Relaxed structures from a DFT study of these cases:
- trihydrido(trimethylamine)aluminium adsorbed on a full inhibitor layer of aniline (bound by aniline → C6H6N* + ½ H2; 1.9 per nm²) on bare Ru(0001)
- the reaction AlH3(NMe3) → AlH2(NMe3)* + H* (AlH3(NMe3) = trihydrido(trimethylamine)aluminium) at a full inhibitor layer of aniline (bound by aniline → C6H6N* + ½ H2; 1.9 per nm²) on bare Ru(0001)
- trihydrido(trimethylamine)aluminium adsorbed on a full inhibitor layer of aniline (bound by aniline → C6H6N* + ½ H2; 1.9 per nm²), less one molecule per cell, on bare Ru(0001)
- the reaction AlH3(NMe3) → AlH2(NMe3)* + H* (AlH3(NMe3) = trihydrido(trimethylamine)aluminium) at a full inhibitor layer of aniline (bound by aniline → C6H6N* + ½ H2; 1.9 per nm²), less one molecule per cell, on bare Ru(0001)

They can include metastable forms and reference structures, such as a clean host or a free molecule. Learned potentials proposed many of the starting structures, and made any amorphous part.

A slab (AlC15H24N3Ru100), relaxed in r2SCAN+rVV10 with the first 50 atoms held:
143
Lattice="13.485 0 0 -6.7425 11.6784 0 0 0 25" pbc="T T F"
Ru 0 1.557 6
Ru 2.697 1.557 6
Ru 5.394 1.557 6
Ru 8.091 1.557 6
Ru 10.788 1.557 6
Ru -1.349 3.893 6
Ru 1.348 3.893 6
Ru 4.045 3.893 6
Ru 6.742 3.893 6
Ru 9.439 3.893 6
Ru -2.697 6.229 6
Ru 0 6.229 6
Ru 2.697 6.229 6
Ru 5.394 6.229 6
Ru 8.091 6.229 6
Ru -4.046 8.564 6
Ru -1.349 8.564 6
Ru 1.348 8.564 6
Ru 4.045 8.564 6
Ru 6.742 8.564 6
Ru -5.394 10.9 6
Ru -2.697 10.9 6
Ru 0 10.9 6
Ru 2.697 10.9 6
Ru 5.394 10.9 6
Ru 1.348 0.779 8.126
Ru 4.045 0.779 8.126
Ru 6.742 0.779 8.126
Ru 9.439 0.779 8.126
Ru 12.136 0.779 8.126
Ru 0 3.114 8.126
Ru 2.697 3.114 8.126
Ru 5.394 3.114 8.126
Ru 8.091 3.114 8.126
Ru 10.788 3.114 8.126
Ru -1.349 5.45 8.126
Ru 1.348 5.45 8.126
Ru 4.045 5.45 8.126
Ru 6.742 5.45 8.126
Ru 9.439 5.45 8.126
Ru -2.697 7.786 8.126
Ru 0 7.786 8.126
Ru 2.697 7.786 8.126
Ru 5.394 7.786 8.126
Ru 8.091 7.786 8.126
Ru -4.046 10.121 8.126
Ru -1.349 10.121 8.126
Ru 1.348 10.121 8.126
Ru 4.045 10.121 8.126
Ru 6.742 10.121 8.126
Ru 10.793 1.563 10.236
Ru 1.353 3.896 10.244
Ru 4.051 3.882 10.246
Ru 9.451 3.893 10.226
Ru 5.389 6.234 10.23
Ru -1.352 8.549 10.248
Ru 1.349 8.557 10.25
Ru 4.04 8.565 10.248
Ru 6.746 8.563 10.246
Ru -2.701 10.908 10.234
Ru -0.001 10.894 10.236
Ru 2.705 10.907 10.242
Ru 5.398 10.904 10.243
Ru -0.001 1.56 10.267
Ru 2.693 1.557 10.252
Ru 5.389 1.555 10.274
Ru 8.088 1.553 10.251
Ru -1.342 3.891 10.257
Ru 6.733 3.886 10.25
Ru -2.696 6.229 10.264
Ru 0.01 6.219 10.258
Ru 2.7 6.228 10.252
Ru 8.085 6.23 10.258
Ru -4.046 8.561 10.264
Ru -5.389 10.902 10.257
Ru 6.766 0.741 12.331
Ru 1.314 0.819 12.304
Ru 9.445 0.769 12.348
Ru 12.156 0.77 12.299
Ru 0.009 3.118 12.31
Ru 2.667 3.134 12.286
Ru 5.385 3.116 12.302
Ru 8.121 3.142 12.344
Ru 10.834 3.132 12.296
Ru 1.329 5.434 12.3
Ru 6.746 5.441 12.311
Ru 9.493 5.431 12.29
Ru -1.341 5.454 12.311
Ru -2.676 7.724 12.303
Ru 0.032 7.751 12.293
Ru 2.666 7.813 12.314
Ru 5.371 7.848 12.33
Ru -4.045 10.127 12.334
Ru -1.319 10.075 12.298
Ru 1.389 10.068 12.263
Ru 4.048 10.165 12.282
Ru 6.722 10.166 12.285
Ru 4.027 0.821 12.389
Ru 4.033 5.43 12.353
Ru 8.103 7.787 12.357
H 8.777 3.549 13.821
H 9.306 0.662 13.996
C 6.73 7.055 14.442
C 4.246 7.253 14.403
C -2.782 9.571 14.426
C 3.086 0.189 14.491
N 6.839 0.283 14.528
C 4.412 0.726 14.532
C 5.274 5.024 14.475
C 6.589 5.613 14.459
C 4.098 5.821 14.497
N 7.945 7.676 14.491
C 5.537 7.875 14.463
C -1.433 10.076 14.458
C -3.903 10.445 14.495
C -1.208 11.497 14.474
Al 7.802 1.98 14.553
H 0.728 11.159 14.552
H 8.661 6.987 14.726
H 3.38 7.865 14.664
H -2.931 8.523 14.689
H 2.269 0.841 14.793
H 5.216 3.985 14.788
H 5.638 8.888 14.838
H -0.647 9.43 14.839
H 4.592 1.716 14.934
H 7.402 5.03 14.877
H 3.178 5.416 14.902
H -4.841 10.055 14.873
H 10.992 2.366 15.126
H 6.743 2.779 15.487
H 10.678 0.687 15.556
C 10.595 1.713 15.906
H 9.566 4.112 15.959
N 9.178 2.053 16.166
C 9.143 3.434 16.702
H 8.71 0.107 16.818
H 11.177 1.845 16.826
H 8.112 3.714 16.908
C 8.638 1.131 17.186
H 7.592 1.376 17.371
H 9.74 3.49 17.617
H 9.209 1.218 18.116

A slab (AlC15H24N3Ru100), relaxed in r2SCAN+rVV10 with the first 50 atoms held:
143
Lattice="13.485 0 0 -6.7425 11.6784 0 0 0 25" pbc="T T F"
Ru 0 1.557 6
Ru 2.697 1.557 6
Ru 5.394 1.557 6
Ru 8.091 1.557 6
Ru 10.788 1.557 6
Ru -1.349 3.893 6
Ru 1.348 3.893 6
Ru 4.045 3.893 6
Ru 6.742 3.893 6
Ru 9.439 3.893 6
Ru -2.697 6.229 6
Ru 0 6.229 6
Ru 2.697 6.229 6
Ru 5.394 6.229 6
Ru 8.091 6.229 6
Ru -4.046 8.564 6
Ru -1.349 8.564 6
Ru 1.348 8.564 6
Ru 4.045 8.564 6
Ru 6.742 8.564 6
Ru -5.394 10.9 6
Ru -2.697 10.9 6
Ru 0 10.9 6
Ru 2.697 10.9 6
Ru 5.394 10.9 6
Ru 1.348 0.779 8.126
Ru 4.045 0.779 8.126
Ru 6.742 0.779 8.126
Ru 9.439 0.779 8.126
Ru 12.136 0.779 8.126
Ru 0 3.114 8.126
Ru 2.697 3.114 8.126
Ru 5.394 3.114 8.126
Ru 8.091 3.114 8.126
Ru 10.788 3.114 8.126
Ru -1.349 5.45 8.126
Ru 1.348 5.45 8.126
Ru 4.045 5.45 8.126
Ru 6.742 5.45 8.126
Ru 9.439 5.45 8.126
Ru -2.697 7.786 8.126
Ru 0 7.786 8.126
Ru 2.697 7.786 8.126
Ru 5.394 7.786 8.126
Ru 8.091 7.786 8.126
Ru -4.046 10.121 8.126
Ru -1.349 10.121 8.126
Ru 1.348 10.121 8.126
Ru 4.045 10.121 8.126
Ru 6.742 10.121 8.126
Ru 10.798 1.558 10.239
Ru -1.334 3.896 10.244
Ru 1.352 3.902 10.248
Ru 4.049 3.892 10.248
Ru 9.434 3.897 10.241
Ru 5.39 6.23 10.226
Ru -1.346 8.559 10.249
Ru 4.042 8.564 10.249
Ru -5.39 10.902 10.245
Ru -2.694 10.903 10.225
Ru 5.394 10.897 10.234
Ru -0.003 1.569 10.257
Ru 2.693 1.564 10.25
Ru 5.392 1.552 10.264
Ru 8.095 1.56 10.262
Ru 6.743 3.885 10.254
Ru -2.693 6.232 10.255
Ru 0.007 6.231 10.265
Ru 2.7 6.235 10.251
Ru 8.087 6.241 10.269
Ru -4.041 8.564 10.262
Ru 1.347 8.565 10.26
Ru 6.75 8.553 10.25
Ru 0.002 10.907 10.255
Ru 2.708 10.896 10.25
Ru 1.345 0.83 12.316
Ru 4.029 0.828 12.326
Ru 6.754 0.81 12.347
Ru 0.041 3.142 12.305
Ru 2.649 3.14 12.281
Ru 5.404 3.118 12.294
Ru 8.105 3.122 12.277
Ru 1.323 5.443 12.3
Ru 4.025 5.437 12.342
Ru 6.775 5.415 12.327
Ru -1.317 5.483 12.303
Ru 9.471 5.464 12.282
Ru -2.664 7.737 12.303
Ru 0.034 7.759 12.3
Ru 2.657 7.822 12.31
Ru 5.39 7.823 12.315
Ru -4.041 10.127 12.315
Ru -1.316 10.09 12.332
Ru 1.389 10.082 12.285
Ru 4.038 10.125 12.289
Ru 6.728 10.124 12.29
Ru 9.399 0.735 12.365
Ru 12.221 0.724 12.361
Ru 10.793 3.228 12.368
Ru 8.112 7.795 12.36
H 13.414 0.011 13.461
H 9.25 0.731 14.069
Al 10.845 1.597 14.131
H 10.697 3.458 14.051
C 2.955 0.046 14.425
C 5.528 4.801 14.423
C 4.298 6.933 14.427
C 6.794 6.954 14.442
C 5.532 7.673 14.446
C -2.583 9.585 14.431
C 5.445 0.045 14.451
C 4.19 0.768 14.465
N 6.599 0.766 14.502
C 4.275 5.502 14.49
C 6.78 5.505 14.477
N 7.95 7.675 14.498
C -3.829 10.292 14.467
C -1.323 10.27 14.48
H 7.38 0.146 14.718
H 2.05 0.591 14.694
H 5.545 3.742 14.69
H 8.725 7.055 14.74
H 3.386 7.466 14.701
H -2.592 8.524 14.692
H -4.708 9.776 14.839
H 4.207 1.775 14.867
H 3.407 5.002 14.905
H 7.66 4.995 14.859
H 5.545 8.675 14.862
H -0.453 9.754 14.876
H -0.36 1.807 15.971
H 5.267 11.344 16.021
N 11.039 1.533 16.103
H -1.294 3.301 16.14
H 3.507 11.257 16.214
H 8.953 1.643 16.424
H 9.798 3.203 16.426
C 11.15 0.114 16.519
C -1.211 2.267 16.475
C 9.858 2.162 16.742
H 11.27 0.055 17.605
H -1.073 2.232 17.559
H 9.954 2.112 17.83
